Relaxed structures: Fm-3m NaCl(100) on P63/mmc BaAgSb(11-20)

5 cells of NaCl(100) on 1 of BaAgSb(11-20), with [031] along [1-100]; the film is strained by +4.9% and −4.4% in the plane and +0.2% along its normal. The learned potential PET-MAD placed the film on the substrate, for up to three pairs of terminations. DFT then relaxed up to 6 Å on each side of the interface, with the rest of the substrate held and the rest of the film rigid, and the same atoms of each slab alone.

The interface (20 Ag, 20 Ba, 35 Cl, 35 Na and 20 Sb atoms), relaxed in r2SCAN+rVV10:
130
Lattice="8.3902 0 0 0 9.2083 0 0 0 56" pbc="T T F"
Sb 6.798 2.305 7.034
Sb 1.597 6.904 7.033
Ba 4.194 4.605 7.213
Ba 4.199 9.206 7.208
Ag 1.056 2.3 7.471
Ag 7.335 6.891 7.468
Sb 2.853 2.299 9.551
Ag 5.689 2.302 9.563
Ba 0 4.602 9.574
Ag 2.705 6.908 9.566
Sb 5.541 6.906 9.551
Ba 8.387 9.206 9.566
Ba 4.195 0 11.998
Ag 1.398 2.302 11.998
Sb 6.992 2.302 11.998
Ba 4.195 4.604 11.998
Sb 1.398 6.906 11.998
Ag 6.992 6.906 11.998
Ba 0 0 14.42
Sb 2.797 2.302 14.42
Ag 5.593 2.302 14.42
Ba 0 4.604 14.42
Ag 2.797 6.906 14.42
Sb 5.593 6.906 14.42
Ba 4.195 0 16.842
Ag 1.398 2.302 16.842
Sb 6.992 2.302 16.842
Ba 4.195 4.604 16.842
Sb 1.398 6.906 16.842
Ag 6.992 6.906 16.842
Ba 0 0 19.264
Sb 2.797 2.302 19.264
Ag 5.593 2.302 19.264
Ba 0 4.604 19.264
Ag 2.797 6.906 19.264
Sb 5.593 6.906 19.264
Ba 4.195 0 21.686
Ag 1.398 2.302 21.686
Sb 6.992 2.302 21.686
Ba 4.195 4.604 21.686
Sb 1.398 6.906 21.686
Ag 6.992 6.906 21.686
Ba 0 0 24.108
Sb 2.797 2.302 24.108
Ag 5.593 2.302 24.108
Ba 0 4.604 24.108
Ag 2.797 6.906 24.108
Sb 5.593 6.906 24.108
Ag 1.453 2.314 26.541
Ba 4.183 4.627 26.542
Sb 1.359 6.91 26.52
Ag 6.95 6.887 26.511
Ba 4.186 9.199 26.546
Sb 7.037 2.307 26.561
Ag 5.28 2.305 28.665
Ag 3.021 6.906 28.721
Ba 0.027 9.178 28.909
Sb 2.613 2.327 29.048
Ba 8.333 4.68 28.959
Sb 5.721 6.981 28.964
Cl 1.548 6.479 31.116
Na 4.307 5.169 31.362
Cl 6.994 4.127 31.888
Na 2.711 9.198 31.945
Cl 0.012 0.504 32.059
Na 7.392 6.979 32.142
Na 1.056 3.09 32.236
Na 5.889 1.416 32.304
Cl 4.968 7.983 32.428
Cl 3.6 2.655 32.496
Na 6.749 4.273 34.929
Cl 7.662 7.001 34.907
Na 0.071 0.567 35.012
Cl 5.992 1.522 35.045
Cl 0.897 3.4 34.959
Cl 4.273 5.241 35.027
Cl 2.558 8.922 34.972
Na 3.455 2.493 35.12
Na 1.803 6.172 35.055
Na 5.084 7.943 35.075
Cl 0.078 0.611 37.801
Na 5.951 1.532 37.801
Cl 3.434 2.452 37.801
Na 0.917 3.373 37.801
Cl 6.79 4.294 37.801
Na 4.273 5.215 37.801
Cl 1.756 6.136 37.801
Na 7.629 7.056 37.801
Cl 5.112 7.977 37.801
Na 2.595 8.898 37.801
Na 0.078 0.611 40.583
Cl 5.951 1.532 40.583
Na 3.434 2.452 40.583
Cl 0.917 3.373 40.583
Na 6.79 4.294 40.583
Cl 4.273 5.215 40.583
Na 1.756 6.136 40.583
Cl 7.629 7.056 40.583
Na 5.112 7.977 40.583
Cl 2.595 8.898 40.583
Cl 0.078 0.611 43.364
Na 5.951 1.532 43.364
Cl 3.434 2.452 43.364
Na 0.917 3.373 43.364
Cl 6.79 4.294 43.364
Na 4.273 5.215 43.364
Cl 1.756 6.136 43.364
Na 7.629 7.056 43.364
Cl 5.112 7.977 43.364
Na 2.595 8.898 43.364
Cl 5.954 1.527 46.132
Cl 0.92 3.368 46.132
Cl 4.276 5.21 46.132
Cl 7.632 7.052 46.132
Cl 2.598 8.893 46.132
Na 0.089 0.617 46.163
Na 3.446 2.459 46.163
Na 6.802 4.301 46.163
Na 1.768 6.142 46.163
Na 5.124 7.984 46.163
Na 5.956 1.531 48.87
Na 0.922 3.373 48.87
Na 4.278 5.214 48.87
Na 7.634 7.056 48.87
Na 2.599 8.898 48.87
Cl 0.081 0.607 48.979
Cl 3.437 2.449 48.979
Cl 6.793 4.29 48.979
Cl 1.759 6.132 48.979
Cl 5.115 7.974 48.979

The strained slab of Fm-3m NaCl(100) alone (35 Cl and 35 Na atoms), relaxed in r2SCAN+rVV10:
70
Lattice="8.3902 0 0 0 9.2083 0 0 0 30.24" pbc="T T F"
Cl 0.077 0.609 6.729
Cl 3.433 2.452 6.729
Cl 6.783 4.288 6.728
Cl 1.749 6.135 6.729
Cl 5.11 7.973 6.728
Na 5.952 1.537 6.838
Na 0.909 3.374 6.836
Na 4.267 5.213 6.836
Na 7.622 7.067 6.84
Na 2.594 8.904 6.837
Na 0.071 0.608 9.531
Na 3.427 2.45 9.53
Na 6.785 4.293 9.531
Na 1.749 6.136 9.531
Na 5.104 7.974 9.529
Cl 5.944 1.529 9.569
Cl 0.911 3.371 9.567
Cl 4.266 5.213 9.568
Cl 7.62 7.054 9.569
Cl 2.587 8.897 9.568
Cl 0.069 0.612 12.335
Na 5.942 1.532 12.335
Cl 3.425 2.453 12.335
Na 0.908 3.374 12.335
Cl 6.781 4.295 12.335
Na 4.264 5.216 12.335
Cl 1.747 6.137 12.335
Na 7.62 7.058 12.335
Cl 5.103 7.978 12.335
Na 2.586 8.899 12.335
Na 0.069 0.612 15.116
Cl 5.942 1.532 15.116
Na 3.425 2.453 15.116
Cl 0.908 3.374 15.116
Na 6.781 4.295 15.116
Cl 4.264 5.216 15.116
Na 1.747 6.137 15.116
Cl 7.62 7.058 15.116
Na 5.103 7.978 15.116
Cl 2.586 8.899 15.116
Cl 0.069 0.612 17.898
Na 5.942 1.532 17.898
Cl 3.425 2.453 17.898
Na 0.908 3.374 17.898
Cl 6.781 4.295 17.898
Na 4.264 5.216 17.898
Cl 1.747 6.137 17.898
Na 7.62 7.058 17.898
Cl 5.103 7.978 17.898
Na 2.586 8.899 17.898
Na 0.08 0.618 20.697
Cl 5.945 1.528 20.666
Na 3.436 2.46 20.697
Cl 0.911 3.369 20.666
Na 6.792 4.302 20.697
Cl 4.267 5.211 20.666
Na 1.758 6.143 20.697
Cl 7.623 7.053 20.666
Na 5.114 7.985 20.697
Cl 2.589 8.894 20.666
Na 5.946 1.532 23.404
Na 0.912 3.374 23.404
Na 4.268 5.215 23.404
Na 7.624 7.057 23.404
Na 2.59 8.899 23.404
Cl 0.072 0.608 23.512
Cl 3.428 2.45 23.512
Cl 6.784 4.291 23.512
Cl 1.75 6.133 23.512
Cl 5.106 7.975 23.512
